Relaxed structures: P4/mmm TiAl(101) on F-43m BeTe(110)

8 cells of TiAl(101) on 5 of BeTe(110), with [010] along [001]; the film is strained by +1.1% and +0.6% in the plane and −0.2% along its normal. The learned potential PET-MAD placed the film on the substrate, for up to three pairs of terminations. DFT then relaxed up to 6 Å on each side of the interface, with the rest of the substrate held and the rest of the film rigid, and the same atoms of each slab alone.

The interface (40 Al, 50 Be, 50 Te and 40 Ti atoms), relaxed in r2SCAN+rVV10:
180
Lattice="0 5.6448 0 -19.9575 0 0 0 0 43.2" pbc="T T F"
Te -19.952 1.301 6.796
Te -15.961 1.301 6.796
Te -11.969 1.301 6.796
Te -7.978 1.301 6.796
Te -3.986 1.301 6.796
Be -17.957 2.413 7.437
Be -13.965 2.413 7.437
Be -9.974 2.413 7.437
Be -5.982 2.413 7.437
Be -1.99 2.413 7.437
Be -19.955 0.013 8.877
Be -15.964 0.013 8.877
Be -11.972 0.013 8.877
Be -7.981 0.013 8.877
Be -3.989 0.013 8.877
Te -17.959 4.237 8.96
Te -13.968 4.237 8.96
Te -9.976 4.237 8.96
Te -5.985 4.237 8.96
Te -1.993 4.237 8.96
Te -19.956 1.399 10.924
Te -15.964 1.399 10.924
Te -11.973 1.399 10.924
Te -7.981 1.399 10.924
Te -3.99 1.399 10.924
Be -17.96 2.812 10.951
Be -13.968 2.812 10.951
Be -9.977 2.812 10.951
Be -5.985 2.812 10.951
Be -1.994 2.812 10.951
Be -15.966 0 12.921
Be -11.975 0 12.921
Be -7.983 0 12.921
Be -3.991 0 12.921
Be 0 0 12.921
Te -17.962 4.234 12.921
Te -13.97 4.234 12.921
Te -9.979 4.234 12.921
Te -5.987 4.234 12.921
Te -1.996 4.234 12.921
Te -15.966 1.411 14.917
Te -11.975 1.411 14.917
Te -7.983 1.411 14.917
Te -3.991 1.411 14.917
Te 0 1.411 14.917
Be -17.962 2.822 14.917
Be -13.97 2.822 14.917
Be -9.979 2.822 14.917
Be -5.987 2.822 14.917
Be -1.996 2.822 14.917
Be -15.966 0 16.912
Be -11.975 0 16.912
Be -7.983 0 16.912
Be -3.991 0 16.912
Be 0 0 16.912
Te -17.962 4.234 16.912
Te -13.97 4.234 16.912
Te -9.979 4.234 16.912
Te -5.987 4.234 16.912
Te -1.996 4.234 16.912
Te -15.966 1.411 18.908
Te -11.975 1.411 18.908
Te -7.983 1.411 18.908
Te -3.991 1.411 18.908
Te 0 1.411 18.908
Be -17.962 2.822 18.908
Be -13.97 2.822 18.908
Be -9.979 2.822 18.908
Be -5.987 2.822 18.908
Be -1.996 2.822 18.908
Be -11.977 0.017 20.923
Be -7.98 0.008 20.877
Be -3.987 0.024 20.902
Te -17.954 4.207 20.897
Te -13.963 4.214 20.921
Te -1.998 4.24 20.888
Te -9.986 4.272 20.86
Te -5.975 4.282 20.855
Be -15.951 5.627 20.928
Be -0.001 5.624 20.906
Te -7.96 1.534 22.776
Be -17.96 2.648 22.766
Be -2.006 2.775 22.816
Be -9.95 2.866 22.817
Be -5.99 2.9 22.825
Te -0.036 1.336 22.935
Te -11.924 1.424 22.942
Te -4.016 1.473 22.877
Be -13.948 2.732 22.867
Te -15.941 1.309 22.992
Te -9.759 4.398 24.717
Te -6.058 4.469 24.734
Te -18.051 4.029 24.755
Te -2.114 4.172 24.838
Be -7.946 0.514 24.905
Te -13.867 4.133 24.902
Be -4.009 0.283 24.989
Be -19.925 5.604 25.009
Be -11.866 0.148 25.064
Be -16.07 5.505 25.081
Al -5.418 0.982 27.136
Ti -7.971 2.241 27.133
Ti -7.947 5.185 27.131
Al -15.489 1.05 27.155
Al -10.533 0.981 27.15
Al -0.456 1.056 27.153
Ti -12.968 2.395 27.191
Ti -2.931 2.397 27.161
Ti -17.939 2.472 27.181
Ti -17.943 5.309 27.194
Al -5.464 3.747 27.278
Al -10.559 3.781 27.257
Al -0.491 3.829 27.331
Al -15.523 3.874 27.305
Ti -12.963 5.278 27.344
Ti -2.935 5.267 27.284
Al -7.102 3.782 29.444
Ti -9.615 5.222 29.426
Al -17.058 1.025 29.464
Al -12.068 1.03 29.497
Al -7.082 0.975 29.456
Al -2.08 1.017 29.485
Ti -19.551 2.407 29.491
Ti -14.568 2.434 29.46
Ti -9.583 2.4 29.451
Ti -4.571 2.379 29.466
Al -17.079 3.843 29.494
Al -12.083 3.811 29.518
Al -2.096 3.811 29.496
Ti -19.582 5.243 29.489
Ti -4.628 5.223 29.46
Ti -14.593 5.255 29.509
Al -18.64 1 31.78
Al -13.651 1 31.78
Al -8.661 1 31.78
Al -3.672 1 31.78
Ti -16.145 2.412 31.78
Ti -11.156 2.412 31.78
Ti -6.167 2.412 31.78
Ti -1.177 2.412 31.78
Al -18.64 3.823 31.78
Al -13.651 3.823 31.78
Al -8.661 3.823 31.78
Al -3.672 3.823 31.78
Ti -16.145 5.234 31.78
Ti -11.156 5.234 31.78
Ti -6.167 5.234 31.78
Ti -1.177 5.234 31.78
Al -15.252 1.001 34.086
Al -10.263 1.001 34.086
Al -5.273 1.001 34.086
Al -0.284 1.001 34.086
Ti -17.747 2.41 34.061
Ti -12.758 2.41 34.061
Ti -7.769 2.41 34.061
Ti -2.779 2.41 34.061
Al -15.252 3.823 34.086
Al -10.263 3.823 34.086
Al -5.273 3.823 34.086
Al -0.284 3.823 34.086
Ti -17.747 5.232 34.061
Ti -12.758 5.232 34.061
Ti -7.769 5.232 34.061
Ti -2.779 5.232 34.061
Ti -19.355 2.409 36.329
Ti -14.365 2.409 36.329
Ti -9.376 2.409 36.329
Ti -4.387 2.409 36.329
Ti -19.355 5.231 36.329
Ti -14.365 5.231 36.329
Ti -9.376 5.231 36.329
Ti -4.387 5.231 36.329
Al -16.839 0.996 36.448
Al -11.85 0.996 36.448
Al -6.86 0.996 36.448
Al -1.871 0.996 36.448
Al -16.839 3.818 36.448
Al -11.85 3.818 36.448
Al -6.86 3.818 36.448
Al -1.871 3.818 36.448

The strained slab of P4/mmm TiAl(101) alone (40 Al and 40 Ti atoms), relaxed in r2SCAN+rVV10:
80
Lattice="0 5.6448 0 -19.9575 0 0 0 0 22.4" pbc="T T F"
Al -15.494 0.999 6.553
Al -10.505 0.999 6.553
Al -5.515 0.999 6.553
Al -0.526 0.999 6.553
Al -15.494 3.822 6.553
Al -10.505 3.822 6.553
Al -5.516 3.822 6.553
Al -0.526 3.822 6.553
Ti -17.972 2.411 6.667
Ti -12.983 2.41 6.668
Ti -7.994 2.41 6.668
Ti -3.004 2.41 6.668
Ti -17.972 5.233 6.668
Ti -12.983 5.233 6.668
Ti -7.994 5.234 6.668
Ti -3.004 5.233 6.668
Al -17.052 1 8.892
Al -12.063 1 8.892
Al -7.073 1 8.892
Al -2.084 1 8.892
Ti -19.555 2.412 8.904
Ti -14.566 2.412 8.904
Ti -9.576 2.412 8.904
Ti -4.587 2.412 8.904
Al -17.052 3.823 8.892
Al -12.063 3.823 8.892
Al -7.073 3.823 8.892
Al -2.084 3.823 8.892
Ti -19.555 5.234 8.904
Ti -14.566 5.234 8.904
Ti -9.576 5.234 8.904
Ti -4.587 5.234 8.904
Al -18.641 1.001 11.198
Al -13.652 1.001 11.198
Al -8.662 1.001 11.198
Al -3.673 1.001 11.198
Ti -16.146 2.412 11.198
Ti -11.157 2.412 11.198
Ti -6.168 2.412 11.198
Ti -1.178 2.412 11.198
Al -18.641 3.823 11.198
Al -13.652 3.823 11.198
Al -8.662 3.823 11.198
Al -3.673 3.823 11.198
Ti -16.146 5.234 11.198
Ti -11.157 5.234 11.198
Ti -6.168 5.234 11.198
Ti -1.178 5.234 11.198
Al -15.253 1.001 13.504
Al -10.264 1.001 13.504
Al -5.274 1.001 13.504
Al -0.285 1.001 13.504
Ti -17.748 2.41 13.479
Ti -12.759 2.41 13.479
Ti -7.77 2.41 13.479
Ti -2.78 2.41 13.479
Al -15.253 3.824 13.504
Al -10.264 3.824 13.504
Al -5.274 3.824 13.504
Al -0.285 3.824 13.504
Ti -17.748 5.233 13.479
Ti -12.759 5.233 13.479
Ti -7.77 5.233 13.479
Ti -2.78 5.233 13.479
Ti -19.356 2.41 15.748
Ti -14.366 2.41 15.748
Ti -9.377 2.41 15.748
Ti -4.388 2.41 15.748
Ti -19.356 5.232 15.748
Ti -14.366 5.232 15.748
Ti -9.377 5.232 15.748
Ti -4.388 5.232 15.748
Al -16.84 0.996 15.867
Al -11.851 0.996 15.867
Al -6.861 0.996 15.867
Al -1.872 0.996 15.867
Al -16.84 3.819 15.867
Al -11.851 3.819 15.867
Al -6.861 3.819 15.867
Al -1.872 3.819 15.867
